Relaxed structures from a DFT study of these cases:
- F in place of one Ni atom 1.6 Å below the Ni/Si-terminated NiSi(010) surface; axes b < a < c
- F in place of one Ni atom 3.3 Å below the Ni/Si-terminated NiSi(010) surface; axes b < a < c
- F in place of one Ni atom 5.0 Å below the Ni/Si-terminated NiSi(010) surface; axes b < a < c

They can include metastable forms, forms that only their symmetry keeps from distorting, and reference structures, such as a clean host or a free molecule. Many lattices were held, and may come from another functional. Learned potentials proposed many of the starting structures, and made any amorphous part.

A slab (1 F, 27 Ni and 28 Si atoms), relaxed in rev-vdW-DF2 with the first 16 atoms held:
56
Lattice="7.6088 0 0 -0.6272 7.5829 0 0 0 23.6" pbc="T T F"
Ni 6.301 1.15 5.5
Ni 0.941 2.583 5.5
Si 3.208 2.787 5.5
Si 6.317 3.427 5.5
Ni 2.183 4.942 5.5
Ni 4.431 6.374 5.5
Si 6.699 6.578 5.5
Si 2.199 7.218 5.5
Si 4.782 0.365 7.181
Si 0.283 1.005 7.181
Ni 2.55 1.209 7.181
Ni 4.799 2.641 7.181
Si 0.664 4.156 7.181
Si 3.774 4.796 7.181
Ni 6.041 5 7.181
Ni 0.681 6.433 7.181
Si 3.19 2.793 8.824
Si 6.324 3.415 8.832
Si 6.691 6.584 8.841
Si 2.206 7.202 8.83
Ni 6.293 1.141 8.868
Ni 0.927 2.574 8.865
Ni 2.172 4.931 8.874
Ni 4.423 6.363 8.879
Si 4.761 0.372 10.524
Si 0.285 0.994 10.533
Ni 2.549 1.208 10.495
Ni 4.795 2.639 10.497
Si 0.65 4.148 10.533
Si 3.784 4.774 10.519
Ni 6.05 5 10.519
Ni 0.689 6.444 10.527
Si 6.311 3.378 12.15
Ni 2.177 4.959 12.146
Ni 6.295 1.125 12.21
Ni 0.927 2.557 12.207
Si 3.172 2.768 12.165
Ni 4.426 6.379 12.166
Si 6.694 6.586 12.184
Si 2.233 7.264 12.223
Ni 4.742 2.638 13.82
Si 0.636 4.237 13.801
Si 3.766 4.762 13.801
Ni 6.018 4.947 13.757
Ni 0.7 6.466 13.817
Si 4.914 0.395 13.968
Si 0.255 0.962 13.961
Ni 2.612 1.198 13.956
Ni 0.972 2.605 15.249
Si 6.438 3.107 15.201
Ni 2.16 4.882 15.336
Ni 4.401 6.253 15.359
Si 6.581 6.603 15.372
Si 2.305 7.113 15.471
Si 3.202 2.85 15.567
F 3.885 2.536 17.022

A slab (1 F, 27 Ni and 28 Si atoms), relaxed in rev-vdW-DF2 with the first 16 atoms held:
56
Lattice="7.6088 0 0 -0.6272 7.5829 0 0 0 23.6" pbc="T T F"
Ni 6.301 1.15 5.5
Ni 0.941 2.583 5.5
Si 3.208 2.787 5.5
Si 6.317 3.427 5.5
Ni 2.183 4.942 5.5
Ni 4.431 6.374 5.5
Si 6.699 6.578 5.5
Si 2.199 7.218 5.5
Si 4.782 0.365 7.181
Si 0.283 1.005 7.181
Ni 2.55 1.209 7.181
Ni 4.799 2.641 7.181
Si 0.664 4.156 7.181
Si 3.774 4.796 7.181
Ni 6.041 5 7.181
Ni 0.681 6.433 7.181
Si 3.191 2.786 8.831
Si 6.327 3.411 8.826
Si 6.69 6.586 8.838
Si 2.203 7.206 8.839
Ni 6.293 1.139 8.865
Ni 0.93 2.569 8.864
Ni 2.172 4.928 8.882
Ni 4.425 6.366 8.876
Si 4.767 0.376 10.527
Si 0.281 0.996 10.537
Ni 2.549 1.211 10.517
Ni 4.802 2.642 10.501
Si 0.638 4.137 10.531
Si 3.795 4.77 10.51
Ni 6.054 4.996 10.508
Ni 0.68 6.437 10.522
Ni 2.174 4.947 12.117
Ni 6.293 1.135 12.214
Ni 0.921 2.565 12.218
Si 3.191 2.781 12.19
Si 6.316 3.399 12.174
Ni 4.426 6.371 12.16
Si 6.686 6.569 12.19
Si 2.227 7.228 12.197
Si 0.636 4.211 13.845
Si 3.759 4.791 13.801
Ni 6.029 4.946 13.826
Ni 0.69 6.444 13.818
Si 4.884 0.409 13.946
Si 0.238 0.976 13.947
Ni 2.577 1.184 13.861
Ni 4.787 2.657 13.87
Ni 0.958 2.571 15.259
Si 3.17 2.876 15.441
Si 6.39 3.158 15.412
Ni 2.162 4.908 15.375
Ni 4.388 6.295 15.356
Si 6.563 6.66 15.361
Si 2.293 7.158 15.456
F 5.999 3.494 16.966

A slab (1 F, 27 Ni and 28 Si atoms), relaxed in rev-vdW-DF2 with the first 16 atoms held:
56
Lattice="7.6088 0 0 -0.6272 7.5829 0 0 0 23.6" pbc="T T F"
Ni 6.301 1.15 5.5
Ni 0.941 2.583 5.5
Si 3.208 2.787 5.5
Si 6.317 3.427 5.5
Ni 2.183 4.942 5.5
Ni 4.431 6.374 5.5
Si 6.699 6.578 5.5
Si 2.199 7.218 5.5
Si 4.782 0.365 7.181
Si 0.283 1.005 7.181
Ni 2.55 1.209 7.181
Ni 4.799 2.641 7.181
Si 0.664 4.156 7.181
Si 3.774 4.796 7.181
Ni 6.041 5 7.181
Ni 0.681 6.433 7.181
Si 3.195 2.783 8.845
Si 6.329 3.407 8.825
Si 6.662 6.588 8.809
Si 2.214 7.234 8.848
Ni 6.281 1.137 8.863
Ni 0.94 2.568 8.882
Ni 2.183 4.939 8.862
Ni 4.405 6.365 8.891
Ni 0.678 6.438 10.434
Si 0.291 0.985 10.512
Ni 4.802 2.639 10.51
Si 0.667 4.18 10.516
Ni 6.042 4.993 10.48
Si 4.736 0.367 10.557
Ni 2.57 1.211 10.607
Si 3.768 4.762 10.552
Ni 0.98 2.576 12.136
Si 6.353 3.388 12.133
Si 6.696 6.565 12.135
Ni 6.289 1.134 12.177
Ni 2.205 4.957 12.239
Ni 4.442 6.375 12.163
Si 3.258 2.827 12.271
Si 2.075 7.208 12.26
Si 0.48 0.982 13.73
Ni 6.136 4.934 13.734
F 3.369 0.47 13.825
Ni 0.549 6.366 13.842
Si 0.748 4.062 13.904
Si 3.872 4.961 13.909
Si 5.16 0.396 14.019
Ni 4.909 2.768 13.976
Si 3.169 3.095 15.411
Ni 2.187 5.14 15.366
Ni 1.047 2.389 15.497
Ni 6.641 0.963 15.59
Si 6.56 3.411 15.561
Ni 4.433 6.39 15.565
Si 6.617 6.06 15.753
Si 1.395 0.095 15.894

A slab (1 F, 27 Ni and 28 Si atoms), relaxed in rev-vdW-DF2 with the first 16 atoms held:
56
Lattice="7.6088 0 0 -0.6272 7.5829 0 0 0 23.6" pbc="T T F"
Ni 6.301 1.15 5.5
Ni 0.941 2.583 5.5
Si 3.208 2.787 5.5
Si 6.317 3.427 5.5
Ni 2.183 4.942 5.5
Ni 4.431 6.374 5.5
Si 6.699 6.578 5.5
Si 2.199 7.218 5.5
Si 4.782 0.365 7.181
Si 0.283 1.005 7.181
Ni 2.55 1.209 7.181
Ni 4.799 2.641 7.181
Si 0.664 4.156 7.181
Si 3.774 4.796 7.181
Ni 6.041 5 7.181
Ni 0.681 6.433 7.181
Si 3.176 2.772 8.838
Si 6.331 3.426 8.827
Si 6.693 6.586 8.84
Ni 6.292 1.135 8.859
Ni 0.926 2.572 8.882
Ni 2.176 4.945 8.861
Ni 4.422 6.362 8.87
Si 2.19 7.224 8.866
Ni 4.821 2.636 10.443
Si 4.762 0.343 10.533
Si 0.271 0.977 10.531
Si 0.623 4.229 10.464
Si 3.757 4.793 10.536
Ni 6.037 5.022 10.516
Ni 2.565 1.174 10.603
Ni 0.673 6.47 10.573
Ni 0.894 2.681 11.997
Si 3.266 2.797 12.112
Ni 6.278 1.149 12.197
Si 6.266 3.415 12.187
Ni 2.146 4.89 12.238
Ni 4.404 6.335 12.197
Si 6.665 6.588 12.256
Si 2.192 7.167 12.364
F 1.648 1.472 13.547
Si 4.717 0.392 13.875
Ni 4.742 2.636 13.892
Si 0.533 4.047 13.9
Si 3.733 4.704 13.91
Ni 5.98 4.947 13.876
Si 0.072 0.908 14.031
Ni 0.54 6.32 13.979
Si 2.205 7.133 15.329
Ni 2.097 4.756 15.396
Ni 4.337 6.316 15.39
Si 3.033 2.585 15.47
Ni 6.147 1.114 15.566
Si 6.204 3.436 15.637
Ni 0.682 2.611 15.655
Si 6.57 6.587 15.651

A slab (1 F, 27 Ni and 28 Si atoms), relaxed in rev-vdW-DF2 with the first 16 atoms held:
56
Lattice="7.6088 0 0 -0.6272 7.5829 0 0 0 23.6" pbc="T T F"
Ni 6.301 1.15 5.5
Ni 0.941 2.583 5.5
Si 3.208 2.787 5.5
Si 6.317 3.427 5.5
Ni 2.183 4.942 5.5
Ni 4.431 6.374 5.5
Si 6.699 6.578 5.5
Si 2.199 7.218 5.5
Si 4.782 0.365 7.181
Si 0.283 1.005 7.181
Ni 2.55 1.209 7.181
Ni 4.799 2.641 7.181
Si 0.664 4.156 7.181
Si 3.774 4.796 7.181
Ni 6.041 5 7.181
Ni 0.681 6.433 7.181
Si 3.182 2.789 8.832
Si 6.327 3.413 8.823
Si 6.688 6.581 8.831
Si 2.205 7.218 8.848
Ni 6.291 1.138 8.862
Ni 0.93 2.571 8.884
Ni 2.174 4.941 8.862
Ni 4.419 6.361 8.871
Si 4.762 0.363 10.518
Si 0.291 0.972 10.509
Ni 4.793 2.644 10.473
Si 0.65 4.192 10.505
Si 3.764 4.775 10.539
Ni 6.028 5.004 10.485
Ni 0.692 6.45 10.521
Ni 2.568 1.194 10.572
Ni 0.962 2.569 12.094
Si 6.329 3.421 12.135
Si 6.636 6.569 12.145
Ni 6.29 1.154 12.15
Si 3.234 2.751 12.222
Ni 2.189 4.932 12.201
Ni 4.396 6.383 12.196
Si 2.167 7.257 12.321
Si 0.461 0.966 13.719
Si 4.649 0.544 13.786
Si 0.689 4.066 13.808
Ni 6.087 4.957 13.845
Ni 0.597 6.364 13.756
Ni 4.848 2.74 13.876
Si 3.818 4.776 13.858
Ni 6.362 1.133 15.198
Ni 4.298 6.484 15.239
Si 2.057 7.429 15.174
Ni 1.064 2.402 15.316
Ni 2.137 4.974 15.267
Si 6.579 6.655 15.376
Si 6.557 3.354 15.484
Si 3.25 2.874 15.556
F 3.879 2.735 17.063

A slab (1 F, 27 Ni and 28 Si atoms), relaxed in rev-vdW-DF2 with the first 16 atoms held:
56
Lattice="7.6088 0 0 -0.6272 7.5829 0 0 0 23.6" pbc="T T F"
Ni 6.301 1.15 5.5
Ni 0.941 2.583 5.5
Si 3.208 2.787 5.5
Si 6.317 3.427 5.5
Ni 2.183 4.942 5.5
Ni 4.431 6.374 5.5
Si 6.699 6.578 5.5
Si 2.199 7.218 5.5
Si 4.782 0.365 7.181
Si 0.283 1.005 7.181
Ni 2.55 1.209 7.181
Ni 4.799 2.641 7.181
Si 0.664 4.156 7.181
Si 3.774 4.796 7.181
Ni 6.041 5 7.181
Ni 0.681 6.433 7.181
Si 3.173 2.792 8.83
Ni 2.175 4.95 8.835
Si 6.687 6.598 8.838
Si 2.207 7.214 8.83
Ni 6.28 1.148 8.868
Ni 0.921 2.574 8.913
Si 6.326 3.426 8.862
Ni 4.426 6.357 8.857
Si 4.737 0.345 10.508
Si 0.265 0.952 10.538
Ni 2.542 1.207 10.512
Ni 4.751 2.631 10.491
Si 0.707 4.207 10.495
Si 3.76 4.779 10.521
Ni 6.03 5.026 10.514
Ni 0.681 6.446 10.543
F 0.158 3.187 11.927
Ni 6.193 1.056 12.204
Si 3.015 2.779 12.249
Si 5.937 3.429 12.222
Ni 2.224 4.996 12.206
Ni 4.403 6.357 12.189
Si 6.691 6.594 12.235
Si 2.193 7.268 12.225
Si 4.756 0.322 13.921
Si 0.261 1.023 13.855
Ni 2.563 1.189 13.938
Ni 4.732 2.622 13.946
Si 3.768 4.828 13.938
Ni 6.062 4.995 13.871
Ni 0.702 6.507 13.921
Si 0.829 4.303 14.037
Ni 6.258 1.117 15.439
Ni 0.93 2.556 15.377
Si 6.441 3.38 15.42
Ni 4.442 6.349 15.505
Si 6.678 6.66 15.522
Si 3.15 2.857 15.577
Ni 2.251 4.974 15.625
Si 2.316 7.24 15.654

A slab (1 F, 27 Ni and 28 Si atoms), relaxed in rev-vdW-DF2 with the first 16 atoms held:
56
Lattice="7.6088 0 0 -0.6272 7.5829 0 0 0 23.6" pbc="T T F"
Ni 6.301 1.15 5.5
Ni 0.941 2.583 5.5
Si 3.208 2.787 5.5
Si 6.317 3.427 5.5
Ni 2.183 4.942 5.5
Ni 4.431 6.374 5.5
Si 6.699 6.578 5.5
Si 2.199 7.218 5.5
Si 4.782 0.365 7.181
Si 0.283 1.005 7.181
Ni 2.55 1.209 7.181
Ni 4.799 2.641 7.181
Si 0.664 4.156 7.181
Si 3.774 4.796 7.181
Ni 6.041 5 7.181
Ni 0.681 6.433 7.181
Si 3.168 2.788 8.822
Si 6.316 3.412 8.839
Ni 2.181 4.957 8.846
Si 2.202 7.216 8.839
Ni 6.281 1.132 8.868
Ni 0.914 2.562 8.914
Ni 4.444 6.354 8.858
Si 6.698 6.593 8.859
Si 4.735 0.34 10.516
Ni 2.533 1.194 10.506
Ni 4.759 2.613 10.473
Si 0.707 4.186 10.49
Si 3.822 4.766 10.486
Ni 0.649 6.475 10.547
Si 0.245 1.06 10.613
Ni 6.097 4.964 10.578
Ni 2.236 5.013 12.014
Ni 6.219 1.119 12.229
Si 3.04 2.757 12.18
Ni 4.403 6.386 12.192
Si 2.129 7.262 12.243
Si 5.979 3.392 12.251
Si 6.675 6.591 12.263
F 0.532 3.369 12.906
Si 3.613 4.802 13.844
Si 4.718 0.316 13.923
Ni 4.646 2.602 13.932
Ni 5.876 4.985 13.912
Si 0.201 0.994 13.961
Ni 2.498 1.162 13.978
Ni 0.623 6.466 13.975
Si 0.384 4.277 14.366
Ni 6.161 1.095 15.492
Si 2.992 2.868 15.515
Ni 2.124 4.948 15.513
Ni 4.328 6.292 15.49
Ni 0.752 2.488 15.615
Si 6.549 6.638 15.579
Si 2.248 7.202 15.636
Si 6.132 3.371 15.658

A slab (1 F, 27 Ni and 28 Si atoms), relaxed in rev-vdW-DF2 with the first 16 atoms held:
56
Lattice="7.6088 0 0 -0.6272 7.5829 0 0 0 23.6" pbc="T T F"
Ni 6.301 1.15 5.5
Ni 0.941 2.583 5.5
Si 3.208 2.787 5.5
Si 6.317 3.427 5.5
Ni 2.183 4.942 5.5
Ni 4.431 6.374 5.5
Si 6.699 6.578 5.5
Si 2.199 7.218 5.5
Si 4.782 0.365 7.181
Si 0.283 1.005 7.181
Ni 2.55 1.209 7.181
Ni 4.799 2.641 7.181
Si 0.664 4.156 7.181
Si 3.774 4.796 7.181
Ni 6.041 5 7.181
Ni 0.681 6.433 7.181
Si 3.212 2.849 8.829
Si 6.337 3.437 8.834
Si 2.173 7.154 8.771
Ni 6.325 1.156 8.857
Ni 0.937 2.574 8.869
Ni 2.165 4.935 8.903
Ni 4.442 6.351 8.866
Si 6.704 6.579 8.857
F 3.268 0.65 10.178
Si 5.087 0.363 10.552
Si 0.437 0.988 10.57
Ni 4.893 2.732 10.553
Si 0.647 4.106 10.554
Si 3.78 4.767 10.558
Ni 6.063 5.009 10.554
Ni 0.625 6.379 10.571
Ni 0.93 2.576 12.233
Si 3.234 2.77 12.205
Ni 2.162 4.889 12.219
Ni 4.372 6.395 12.212
Ni 6.319 1.165 12.264
Si 6.329 3.455 12.276
Si 6.672 6.557 12.278
Si 2.037 7.115 12.322
Ni 2.541 1.212 13.822
Si 4.749 0.391 13.907
Si 0.284 0.999 13.937
Ni 4.794 2.663 13.942
Si 0.652 4.139 13.938
Si 3.753 4.775 13.915
Ni 6.016 4.994 13.96
Ni 0.609 6.403 14.021
Ni 4.351 6.365 15.448
Ni 6.251 1.135 15.467
Ni 0.918 2.541 15.482
Ni 2.153 4.906 15.472
Si 2.234 7.221 15.539
Si 3.168 2.82 15.575
Si 6.395 3.397 15.597
Si 6.587 6.655 15.605

A slab (1 F, 27 Ni and 28 Si atoms), relaxed in rev-vdW-DF2 with the first 16 atoms held:
56
Lattice="7.6088 0 0 -0.6272 7.5829 0 0 0 23.6" pbc="T T F"
Ni 6.301 1.15 5.5
Ni 0.941 2.583 5.5
Si 3.208 2.787 5.5
Si 6.317 3.427 5.5
Ni 2.183 4.942 5.5
Ni 4.431 6.374 5.5
Si 6.699 6.578 5.5
Si 2.199 7.218 5.5
Si 4.782 0.365 7.181
Si 0.283 1.005 7.181
Ni 2.55 1.209 7.181
Ni 4.799 2.641 7.181
Si 0.664 4.156 7.181
Si 3.774 4.796 7.181
Ni 6.041 5 7.181
Ni 0.681 6.433 7.181
Ni 0.908 2.643 8.749
Si 3.239 2.781 8.811
Si 6.672 6.54 8.822
Ni 6.279 1.142 8.88
Si 6.299 3.419 8.854
Ni 2.161 4.905 8.903
Ni 4.406 6.366 8.902
Si 2.169 7.2 8.919
Si 4.602 0.426 10.546
F 1.57 1.584 10.55
Ni 0.631 6.342 10.541
Si 0.089 0.721 10.563
Ni 4.785 2.665 10.555
Si 0.598 4.112 10.577
Si 3.757 4.746 10.554
Ni 6.018 4.979 10.555
Si 2.17 7.197 12.137
Ni 6.273 1.144 12.231
Ni 2.16 4.913 12.21
Ni 4.411 6.363 12.189
Si 3.248 2.79 12.305
Si 6.282 3.425 12.278
Si 6.678 6.522 12.283
Ni 0.895 2.685 12.428
Ni 2.556 1.174 13.824
Si 4.785 0.346 13.926
Si 0.267 0.984 13.923
Si 3.763 4.819 13.921
Ni 0.673 6.461 13.94
Ni 4.799 2.637 13.985
Si 0.658 4.231 14.011
Ni 6.034 4.993 13.965
Ni 0.927 2.54 15.446
Ni 6.276 1.11 15.492
Ni 2.184 4.934 15.512
Ni 4.407 6.353 15.499
Si 2.278 7.225 15.548
Si 3.156 2.831 15.559
Si 6.405 3.375 15.581
Si 6.667 6.645 15.601
